Relaxed surfaces of Mo3O16Mn2BeGa3AlMg (P3m1)

Miller indices refer to the conventional cell with roughly a = 5.8 Å, c = 9.8 Å. A slab's termination, or an adsorbate's site, needn't be the most stable one. Unless it was free, the lattice is the bulk crystal's, which may come from another functional.

A (0001) slab (2 Al, 2 Be, 6 Ga, 2 Mg, 4 Mn, 6 Mo and 32 O atoms, net moment 0.2 μB), relaxed in r2SCAN with the first 27 atoms held:
54
Lattice="5.7818 0 0 -2.8909 5.0072 0 0 0 33.3016" pbc="T T F"
Mg 0 0 11.893
O 0 1.69 13.018
O 2.891 1.669 12.994
O -1.428 4.162 13.018
O 1.428 4.162 13.018
Mo -1.27 2.605 14.169
Mo 1.27 2.605 14.169
Mo 0 4.805 14.169
O 1.551 0.896 15.264
O 4.231 0.896 15.264
O 2.891 3.216 15.264
O 0 3.338 15.623
Mn 0 0 16.247
Mn 2.891 1.669 17.054
Be 0 3.338 17.252
O -1.28 2.599 17.935
O 1.28 2.599 17.935
O 0 4.817 17.935
O 0 0 18.25
Ga 0 1.701 19.22
Ga -1.418 4.157 19.22
Ga 1.418 4.157 19.22
O 0 3.338 20.179
O 1.422 0.821 20.344
O 4.36 0.821 20.344
O 2.891 3.366 20.344
Al 2.891 1.669 20.907
Mn 2.891 1.669 7.539
Be 0 3.338 7.578
O -1.27 2.605 8.029
O 1.27 2.605 8.029
O 0 4.804 8.029
O 0 0 8.485
Ga 0 1.65 9.415
Ga -1.462 4.182 9.415
Ga 1.462 4.182 9.415
O 0 3.338 10.258
O 1.443 0.833 10.54
O 4.339 0.833 10.54
O 2.891 3.341 10.54
Al 2.891 1.669 11.189
Mg 0 0 21.685
O 2.891 1.669 22.743
O 0 1.692 22.77
O -1.426 4.161 22.77
O 1.426 4.161 22.77
Mo -1.265 2.608 23.933
Mo 1.265 2.608 23.933
Mo 0 4.799 23.933
O 1.541 0.89 24.978
O 4.241 0.89 24.978
O 2.891 3.228 24.978
O 0 3.338 25.368
Mn 0 0 25.68

A (11-20) slab (4 Al, 4 Be, 12 Ga, 4 Mg, 8 Mn, 12 Mo and 64 O atoms), relaxed in r2SCAN:
108
Lattice="9.7642 0 0 0 10.0144 0 0 0 26.3553" pbc="T T F"
O 9.245 5.844 7.232
O 1.23 8.919 7.21
O 6.087 4.199 7.44
O 3.881 7.096 7.515
Ga 5.081 5.631 7.679
Mo 0.109 7.635 7.714
Mn 2.057 0.083 8.687
O 8.522 8.471 8.672
Al 6.735 3.357 8.837
Be 3.033 6.487 8.784
O 4.039 9.886 8.786
O 6.315 1.639 8.867
O 3.648 5 8.874
O 1.411 6.67 8.863
O 5.977 6.719 8.941
Ga 4.786 8.209 8.924
O 1.263 1.91 8.958
Mn 2.717 3.287 8.995
O 8.556 3.527 9.021
Mo 9.601 5.288 9.039
Mg 7.424 0.069 9.091
Ga 5.018 0.887 10.105
O 1.108 4.26 10.115
O 3.65 7.242 10.147
O 8.376 5.991 10.238
Mo 9.74 7.498 10.155
O 6.12 9.13 10.23
O 8.663 0.895 10.281
Mo 0.028 2.429 10.396
O 3.765 2.378 10.422
O 6.128 4.195 10.356
Ga 5.057 5.845 10.39
O 1.094 9.197 10.357
O 5.977 1.605 11.649
O 3.736 0.152 11.687
Mo 0.037 0.25 11.735
Be 3.084 1.627 11.71
O 1.467 1.711 11.736
Ga 5.064 3.258 11.735
O 8.683 3.411 11.699
O 1.054 6.842 11.719
Al 6.716 8.324 11.716
O 8.568 8.405 11.731
O 4.063 4.958 11.796
Mg 7.467 5.008 11.776
Mn 2.083 5.092 11.76
O 6.144 6.638 11.807
Mn 2.866 8.339 11.755
Ga 5.031 0.775 13.047
O 3.764 2.367 12.993
Mo 9.753 2.444 12.979
O 8.599 0.901 13.133
O 1.112 9.16 13.067
O 6.175 4.153 13.168
O 8.599 5.908 13.222
O 6.175 9.16 13.187
O 1.112 4.153 13.288
Ga 5.031 5.782 13.308
O 3.764 7.374 13.362
Mo 9.753 7.451 13.377
O 6.144 1.631 14.548
Mg 7.467 0.001 14.579
Mn 2.083 0.085 14.595
O 1.054 1.835 14.636
Mn 2.866 3.331 14.6
Al 6.716 3.317 14.639
O 8.568 3.398 14.625
Mo 0.037 5.258 14.62
Be 3.084 6.635 14.645
O 1.467 6.718 14.619
Ga 5.064 8.265 14.62
O 4.063 9.965 14.559
O 3.736 5.16 14.668
O 5.977 6.612 14.706
O 8.683 8.418 14.656
O 3.765 7.385 15.933
Ga 5.057 0.838 15.965
O 1.094 4.189 15.998
Mo 0.028 7.436 15.959
O 6.128 9.202 15.999
O 8.376 0.984 16.117
O 6.12 4.123 16.126
O 8.663 5.903 16.074
O 3.65 2.235 16.209
Mo 9.74 2.491 16.2
O 1.108 9.267 16.241
Ga 5.018 5.894 16.25
Mo 9.601 0.281 17.317
Mg 7.424 5.076 17.265
O 8.556 8.534 17.334
O 5.977 1.712 17.414
Ga 4.786 3.202 17.431
O 1.263 6.918 17.397
Mn 2.717 8.294 17.361
O 1.411 1.663 17.492
O 6.315 6.647 17.489
Al 6.735 8.364 17.518
O 3.648 10.008 17.482
Be 3.033 1.48 17.572
O 4.039 4.878 17.569
O 8.522 3.464 17.683
Mn 2.057 5.09 17.669
Mo 0.109 2.628 18.641
Ga 5.081 0.624 18.676
O 3.881 2.088 18.84
O 6.087 9.206 18.915
O 9.245 0.836 19.123
O 1.23 3.912 19.145

A (10-12) slab (4 Al, 4 Be, 12 Ga, 4 Mg, 8 Mn, 12 Mo and 64 O atoms, net moment 0.1 μB), relaxed in r2SCAN with the first 45 atoms held:
108
Lattice="5.7818 0 0 0 13.9867 0 0 0 28.6551" pbc="T T F"
O 1.551 8.219 11.611
O 4.231 8.219 11.611
O 1.469 1.309 11.804
O 4.313 1.309 11.804
Ga 1.418 13.315 12.167
Ga 4.364 13.315 12.167
O 1.28 11.302 12.334
O 4.501 11.302 12.334
Mn 2.891 10.022 12.352
O 0 3.603 12.941
O 2.891 3.634 12.944
Mn 0 8.264 12.94
Mo 1.621 5.093 13.129
Mo 4.161 5.093 13.129
Mg 2.891 1.638 13.317
O 0 13.399 13.425
O 0 6.295 13.486
O 2.891 13.533 13.523
O 2.891 6.633 13.658
Ga 0 11.557 13.881
O 2.891 9.305 14.281
O 0 9.662 14.374
O 1.428 1.819 14.713
O 4.354 1.819 14.713
Be 2.891 7.77 14.825
Mo 0 3.083 15.089
O 1.34 4.633 15.106
O 4.442 4.633 15.106
Al 2.891 12.712 15.111
O 1.422 11.711 15.3
O 4.36 11.711 15.3
Ga 1.473 9.73 15.662
Ga 4.308 9.73 15.662
Mn 0 6.437 15.848
O 1.611 7.717 15.829
O 4.171 7.717 15.829
O 0 0.049 16.439
O 2.891 0.017 16.437
Mn 2.891 4.679 16.436
Mo 1.27 1.508 16.625
Mo 4.512 1.508 16.625
Mg 0 12.04 16.813
O 2.891 9.814 16.92
O 0 9.948 17.019
O 0 3.048 17.154
O 2.891 2.521 7.412
O 1.394 9.159 7.728
O 4.388 9.159 7.728
Be 2.891 1.074 7.939
Mo 0 10.417 8.216
O 1.235 12 8.257
O 4.547 12 8.257
O 1.432 4.815 8.421
O 4.35 4.815 8.421
Al 2.891 5.657 8.638
O 1.549 0.867 8.762
O 4.232 0.867 8.762
Ga 1.544 2.967 8.751
Ga 4.238 2.967 8.751
Mn 0 13.436 8.772
Mn 2.891 11.865 9.316
O 2.891 7.221 9.429
O 0 7.288 9.374
Mo 1.272 8.757 9.586
Mo 4.51 8.757 9.586
Mg 0 5.308 9.751
O 0 3.038 9.926
O 2.891 9.924 10.046
O 2.891 2.928 10.059
O 0 10.255 10.214
Ga 2.891 1.091 10.427
O 0 12.938 10.804
O 2.891 13.245 10.87
O 1.469 5.407 11.208
O 4.313 5.407 11.208
Be 0 11.385 11.346
Al 0 2.295 11.615
Mo 2.891 6.722 11.614
O 2.891 2.715 16.974
Ga 2.891 7.944 17.363
O 0 5.79 17.875
O 2.891 6.082 17.853
O 1.469 12.175 18.163
O 4.313 12.175 18.163
Be 0 4.233 18.266
O 1.532 1.068 18.647
O 4.25 1.068 18.647
Al 0 9.191 18.608
Mo 2.891 13.503 18.633
O 1.445 8.191 18.831
O 4.336 8.191 18.831
Mn 2.891 2.808 19.14
O 1.322 4.092 19.262
O 4.46 4.092 19.262
Ga 1.457 6.152 19.281
Ga 4.325 6.152 19.281
O 0 10.511 19.832
Mo 1.534 11.954 20.013
Mo 4.248 11.954 20.013
Mn 0 1.092 20.15
Mg 2.891 8.539 20.158
O 2.891 6.576 20.438
O 2.891 10.559 20.454
O 0 5.979 20.586
Ga 0 4.115 20.699
O 0 13.018 20.694
O 2.891 13.376 20.659
O 0 2.522 21.426

A (01-12) slab (4 Al, 4 Be, 12 Ga, 4 Mg, 8 Mn, 12 Mo and 64 O atoms), relaxed in r2SCAN with the first 42 atoms held:
108
Lattice="5.7818 0 0 0 13.9867 0 0 0 28.4827" pbc="T T F"
Al 0 0.274 11.566
O 1.428 3.383 11.979
O 4.354 3.383 11.979
Mg 2.891 1.992 12.195
Mo 1.27 5.302 12.242
Mo 4.512 5.302 12.242
O 1.469 0.488 12.562
O 4.313 0.488 12.562
Mn 0 8.617 12.572
O 1.551 7.29 12.651
O 4.231 7.29 12.651
Ga 2.891 13.06 12.752
Be 2.891 10.514 13.018
O 1.611 11.52 13.046
O 4.171 11.52 13.046
O 0 5.153 13.705
O 2.891 5.151 13.736
Mo 2.891 7.312 14.202
O 2.891 9.377 14.185
O 2.891 2.251 14.281
Mn 0 11.571 14.325
O 0 2.156 14.418
Ga 1.418 0.9 14.534
Ga 4.364 0.9 14.534
O 0 9.214 14.527
O 2.891 13.601 14.634
O 0 13.517 14.993
Al 2.891 3.859 15.062
O 1.463 6.968 15.474
O 4.319 6.968 15.474
Mg 0 5.577 15.69
Mo 1.621 8.887 15.737
Mo 4.161 8.887 15.737
O 1.422 4.073 16.058
O 4.36 4.073 16.058
O 1.34 10.875 16.147
O 4.442 10.875 16.147
Mn 2.891 12.202 16.068
Ga 0 2.658 16.248
Be 0 0.112 16.514
O 1.28 1.118 16.541
O 4.501 1.118 16.541
O 0.006 8.749 7.301
O 2.897 8.967 7.363
O 0.012 2.23 7.55
O 2.898 6.378 7.491
Ga 1.488 7.597 7.635
Ga 4.307 7.597 7.634
Mn 0.018 4.204 7.711
O 0.008 6.228 7.964
O 4.41 13.847 8.182
O 1.42 13.859 8.246
Al 2.898 10.346 8.379
Mo 4.22 1.536 8.679
Mo 1.643 1.576 8.667
Mg 0.024 12.552 8.712
Mn 2.902 4.972 9.04
O 1.368 10.888 8.967
O 4.426 10.89 8.968
O 1.361 3.738 9.2
O 4.448 3.753 9.195
Ga 0.004 9.439 9.201
Be 0.005 6.881 9.548
O 1.278 7.926 9.536
O 4.513 7.925 9.535
O 2.919 1.56 10.134
O 5.748 1.588 10.307
Mo 5.778 3.722 10.714
O 0.002 5.8 10.689
O 0.002 12.649 10.766
Mn 2.894 7.884 10.945
O 2.892 12.527 10.897
O 2.892 5.654 11
O 0.003 10.014 11.083
Ga 1.457 11.309 11.08
Ga 4.33 11.31 11.078
O 2.893 9.935 11.43
O 0.044 8.735 17.231
O 2.889 8.721 17.198
Mo 0.044 10.9 17.729
O 0.082 12.943 17.654
Mn 2.914 0.934 17.787
O 2.8 5.628 17.803
O 0.037 5.871 17.824
Ga 1.372 4.448 18.047
Ga 4.356 4.652 18.006
O 2.929 12.842 17.955
O 5.565 3.225 18.098
Al 0.111 7.522 18.614
O 1.48 10.558 19.035
O 4.378 10.584 19.017
Mg 2.957 9.202 19.152
Mo 1.34 12.5 19.237
Mo 4.62 12.522 19.239
O 4.466 0.498 19.422
O 4.376 7.772 19.445
Ga 3.075 6.496 19.479
O 1.618 7.61 19.536
O 1.567 0.619 19.648
O 1.827 3.49 19.564
Mn 0.073 2.094 19.836
O 3.981 4.937 19.958
Be 3.19 3.637 20.278
O 2.984 12.649 20.522
O 0.087 12.394 20.684
O 3.952 2.434 20.818
Mo 3.054 0.663 20.947
O 2.661 0.612 22.572
